Relaxed surfaces of Ba2Mn2O5 (C2)

Miller indices refer to the conventional cell with roughly a = 9.8 Å, b = 5.7 Å, c = 14.2 Å, beta = 103.3°. A slab's termination, or an adsorbate's site, needn't be the most stable one. Unless it was free, the lattice is the bulk crystal's, which may come from another functional.

A (11-2) slab (18 Ba, 18 Mn and 45 O atoms), relaxed in r2SCAN with the first 32 atoms held:
81
Lattice="5.7096 0 0 2.4235 16.1571 0 0 0 28.8562" pbc="T T F"
O 4.074 10.372 12.099
Ba 2.801 2.55 12.152
O 5.675 2.668 12.195
Ba 5.598 5.4 12.313
O 2.777 5.274 12.559
Ba 2.613 8.178 12.63
Mn 5.415 10.189 13.372
O 6.58 14.374 13.799
Mn 5.374 15.877 13.823
O 1.472 0.847 13.976
O 4.325 1.19 14.001
Mn 5.794 2.349 14.11
Ba 2.484 11.835 14.146
O 5.225 12.043 14.119
O 1.418 3.787 14.349
Mn 2.623 5.312 14.426
O 4.136 6.585 14.425
O 1.147 6.733 14.426
O 4.184 9.374 14.622
O 6.706 9.453 14.587
Mn 5.487 7.959 14.744
Mn 5.395 13.601 15.118
O 5.3 15.426 15.703
Ba 2.468 15.595 15.831
Ba 2.76 2.206 16.134
O 5.587 2.264 16.075
O 3.88 13.106 16.245
O 6.866 12.913 16.298
Ba 5.594 5.091 16.351
O 2.757 5.21 16.394
Ba 2.681 7.942 16.512
O 5.569 7.815 16.757
O 6.5 7.997 8.204
Ba 5.459 5.723 8.523
Mn 2.14 7.853 9.367
O 3.742 12.003 9.627
Ba 5.212 9.681 9.687
O 6.904 14.471 9.75
O 4.062 14.98 9.678
O 2.469 9.623 9.831
Mn 2.828 13.602 9.765
Mn 5.683 15.857 9.921
O 4.31 1.19 10.023
O 1.246 4.085 10.013
O 3.721 7 10.035
Mn 5.446 2.783 10.187
O 4.075 4.261 10.196
Mn 2.619 5.37 10.429
O 1.212 6.726 10.532
Mn 2.572 11.141 10.901
O 2.506 12.911 11.604
Ba 5.464 13.07 11.626
O 5.263 15.876 11.932
Ba 2.455 15.962 11.916
O 6.776 10.563 12.013
Ba 5.403 10.697 16.746
Mn 2.498 12.745 17.581
Mn 5.723 2.282 18.024
O 1.259 0.821 18.09
O 4.208 3.392 18.207
O 1.331 3.784 18.229
Mn 2.836 4.924 18.32
Ba 5.282 14.293 18.367
O 2.399 14.608 18.388
O 4.204 6.326 18.531
Mn 5.463 7.793 18.632
O 6.984 9.095 18.658
O 3.962 9.236 18.723
O 3.789 11.847 18.718
O 6.993 11.773 18.733
Mn 2.593 10.468 19.08
Mn 5.52 0.085 19.24
O 5.619 1.9 19.921
O 6.318 15.964 19.938
Ba 2.734 2.051 20.022
Ba 5.557 4.767 20.211
O 2.644 4.91 20.219
Ba 2.732 7.555 20.508
O 5.642 7.575 20.507
Ba 5.489 10.432 20.529
O 2.608 10.261 20.826

A (101) slab (18 Ba, 18 Mn and 45 O atoms), relaxed in r2SCAN:
81
Lattice="5.6467 0 0 0 18.8778 0 0 0 26.5454" pbc="T T F"
O 1.212 13.847 8.146
O 4.302 16.274 8.113
Mn 0.276 15.364 8.187
O 1.482 16.755 8.263
Mn 3.094 17.646 8.431
O 1.029 4.459 8.469
O 4.031 0.364 8.745
Ba 5.59 6.679 8.842
O 2.756 6.475 8.997
O 0.046 9.393 9.097
Mn 2.631 4.529 9.228
Ba 2.846 9.195 9.365
Ba 5.505 2.556 9.599
Ba 0.082 12.092 9.649
O 2.735 2.714 9.682
Ba 2.777 14.94 10.071
Mn 2.846 0.817 10.175
O 5.502 14.946 10.177
O 2.788 17.807 10.393
O 4.061 4.949 10.509
Ba 0.032 17.674 10.464
Mn 2.903 6.407 10.922
O 1.386 7.635 11.088
O 4.353 7.792 11.118
Mn 0.055 9.123 11.073
O 1.321 1.017 11.256
O 1.548 10.384 11.357
O 4.337 10.448 11.513
O 4.154 1.058 11.731
O 1.521 13.031 11.677
O 4.196 13.168 11.725
Mn 2.876 11.739 11.77
Mn 0.041 14.422 11.951
O 1.235 15.89 12.33
Ba 2.816 3.221 12.478
O 5.603 3.133 12.681
O 2.797 5.959 12.733
Mn 0.03 1.193 12.767
Ba 5.634 5.894 12.857
Ba 2.856 8.738 13.273
Ba 2.734 18.177 13.274
O 5.577 18.177 13.273
Ba 5.634 11.582 13.689
O 2.797 11.517 13.812
Mn 0.03 16.283 13.779
O 5.602 14.343 13.863
Ba 2.816 14.255 14.069
O 1.235 1.586 14.216
Mn 0.041 3.054 14.594
O 4.196 4.308 14.82
Mn 2.876 5.737 14.775
O 4.155 16.418 14.815
O 1.521 4.445 14.868
O 4.337 7.028 15.032
O 1.547 7.092 15.189
O 1.321 16.458 15.289
O 4.353 9.684 15.427
Mn 0.055 8.353 15.472
O 1.387 9.841 15.457
Mn 2.903 11.069 15.623
O 4.061 12.528 16.036
Ba 0.032 18.679 16.082
O 2.788 18.546 16.152
O 5.503 2.53 16.368
Mn 2.846 16.659 16.371
Ba 2.777 2.536 16.475
Ba 0.082 5.384 16.897
O 2.735 14.762 16.865
Ba 5.505 14.92 16.949
Ba 2.848 8.281 17.18
Mn 2.631 12.947 17.317
O 0.044 8.083 17.448
O 2.757 11.001 17.548
Ba 5.59 10.798 17.704
O 4.031 17.112 17.801
O 1.028 13.017 18.076
Mn 3.094 18.708 18.115
O 1.482 0.721 18.282
O 4.302 1.202 18.432
Mn 0.275 2.113 18.358
O 1.211 3.629 18.399

A (11-2) slab (18 Ba, 18 Mn and 45 O atoms, net moment 0.5 μB), relaxed in r2SCAN with the first 33 atoms held:
81
Lattice="5.7096 0 0 2.4235 16.1571 0 0 0 28.344" pbc="T T F"
Ba 2.391 15.822 11.935
O 5.218 15.88 11.876
O 6.798 10.564 12.046
O 4.074 10.372 12.099
Ba 2.801 2.55 12.152
O 5.675 2.668 12.195
Ba 5.598 5.4 12.313
O 2.777 5.274 12.559
Ba 2.613 8.178 12.63
Mn 5.415 10.189 13.372
O 6.58 14.374 13.799
Mn 5.374 15.877 13.823
O 1.472 0.847 13.976
O 4.325 1.19 14.001
Mn 5.794 2.349 14.11
Ba 2.484 11.835 14.146
O 5.225 12.043 14.119
O 1.418 3.787 14.349
Mn 2.623 5.312 14.426
O 4.136 6.585 14.425
O 1.147 6.733 14.426
O 4.184 9.374 14.622
O 6.706 9.453 14.587
Mn 5.487 7.959 14.744
Mn 5.395 13.601 15.118
O 5.3 15.426 15.703
Ba 2.468 15.595 15.831
Ba 2.76 2.206 16.134
O 5.587 2.264 16.075
O 3.88 13.106 16.245
O 6.866 12.913 16.298
Ba 5.594 5.091 16.351
O 2.757 5.21 16.394
Ba 5.689 0.098 8.032
O 2.712 0.441 8.133
O 6.568 7.945 8.154
O 5.722 2.735 8.315
Ba 2.86 2.816 8.268
Ba 5.534 5.674 8.542
Mn 2.189 7.817 9.331
O 3.761 11.896 9.657
O 6.897 14.539 9.651
Ba 5.25 9.665 9.77
Mn 2.678 13.423 9.782
O 3.858 14.925 9.758
O 2.449 9.555 9.863
Mn 5.407 15.98 9.88
O 3.776 6.968 10.048
O 4.372 1.284 10.124
Mn 5.581 2.765 10.207
O 1.39 4 10.166
O 4.104 4.24 10.195
Mn 2.693 5.42 10.531
O 1.252 6.676 10.496
Mn 2.569 11.092 10.928
O 2.469 12.879 11.61
Ba 5.42 13.089 11.638
Ba 2.621 7.886 16.566
O 5.59 7.801 16.673
Ba 5.349 10.742 16.878
Mn 2.49 12.71 17.594
Mn 5.744 2.278 18.032
O 1.261 0.821 18.056
O 4.233 3.364 18.163
O 1.336 3.81 18.238
Mn 2.9 4.899 18.415
O 2.431 14.581 18.378
Mn 5.284 7.957 18.5
O 4.43 6.284 18.608
O 3.834 9.138 18.559
Ba 5.326 14.051 18.577
O 6.829 8.988 18.728
O 3.699 11.779 18.68
O 6.959 11.78 18.678
Mn 2.452 10.383 18.915
Mn 5.539 0.051 19.215
O 5.626 1.881 19.911
O 6.351 15.908 19.92
Ba 2.752 1.976 20.031
O 2.83 4.662 20.221
Ba 5.597 4.653 20.249

A (110) slab (18 Ba, 18 Mn and 45 O atoms, net moment 2 μB), relaxed in r2SCAN with the first 33 atoms held:
81
Lattice="5.7096 0 0 2.5485 13.8982 0 0 0 30.3676" pbc="T T F"
O 2.777 1.411 12.253
Ba 5.402 6.192 12.601
O 2.433 6.374 12.705
O 3.966 13.043 12.781
Ba 5.308 10.705 13.248
O 2.426 10.787 13.236
Mn 2.623 0.313 13.763
O 3.787 8.425 13.859
Ba 2.613 3.682 14.064
Mn 2.603 7.012 14.442
O 4.136 1.329 14.532
O 1.147 1.446 14.623
Mn 2.582 9.608 14.786
O 4.074 5.751 14.967
O 1.088 5.936 15.041
Ba 2.433 12.873 15.164
O 5.306 12.941 15.27
Mn 5.487 2.231 15.617
O 6.812 10.413 15.589
O 3.956 10.672 15.816
Mn 5.415 4.836 15.871
O 2.508 8.113 16.011
Ba 5.386 8.17 16.215
O 4.184 3.432 16.374
O 0.996 3.516 16.394
Mn 5.425 11.53 16.603
Ba 2.681 1.148 17.015
O 5.569 0.899 17.134
Ba 2.484 5.68 17.482
O 5.225 5.862 17.586
O 6.759 12.531 17.662
Ba 2.391 10.193 18.129
O 5.218 10.275 18.118
O 7.446 13.665 7.934
Ba 2.366 11.259 8.344
O 5.267 11.236 8.467
O 6.631 8.895 9.048
Mn 5.593 0.814 9.11
Ba 5.532 4.188 9.289
O 1.351 1.963 9.579
O 4.171 1.984 9.754
Mn 5.639 7.551 9.779
Mn 5.413 10.151 9.876
O 1.277 6.24 9.997
Ba 5.351 13.38 10.038
O 4.128 6.412 10.129
O 2.548 13.493 10.515
Mn 2.712 2.742 10.683
O 3.928 10.935 10.716
Mn 2.663 5.377 10.915
O 6.841 11.232 10.921
O 5.387 8.643 11.257
Ba 2.607 8.703 11.274
O 1.413 3.976 11.44
O 3.939 4.059 11.489
Mn 2.615 12.039 11.742
Ba 5.603 1.66 12.187
Mn 7.973 13.734 18.634
O 6.554 7.924 18.837
Ba 5.407 3.214 18.866
Mn 5.344 6.496 19.328
O 1.222 0.91 19.416
O 3.919 0.95 19.53
Mn 5.312 9.072 19.761
O 3.88 5.352 19.875
O 1.121 5.268 19.952
Ba 5.283 12.34 20.032
O 2.442 12.583 20.185
O 3.788 9.909 20.467
Mn 2.555 1.681 20.585
Mn 2.494 4.337 20.829
O 5.149 7.521 20.911
O 6.592 10.074 20.892
Ba 2.368 7.587 21.137
O 1.25 2.921 21.225
O 3.794 2.961 21.217
Mn 2.438 10.994 21.27
O 2.565 0.459 21.849
Ba 5.436 0.85 21.796
Ba 5.275 5.043 22.229
O 2.55 5.421 22.419
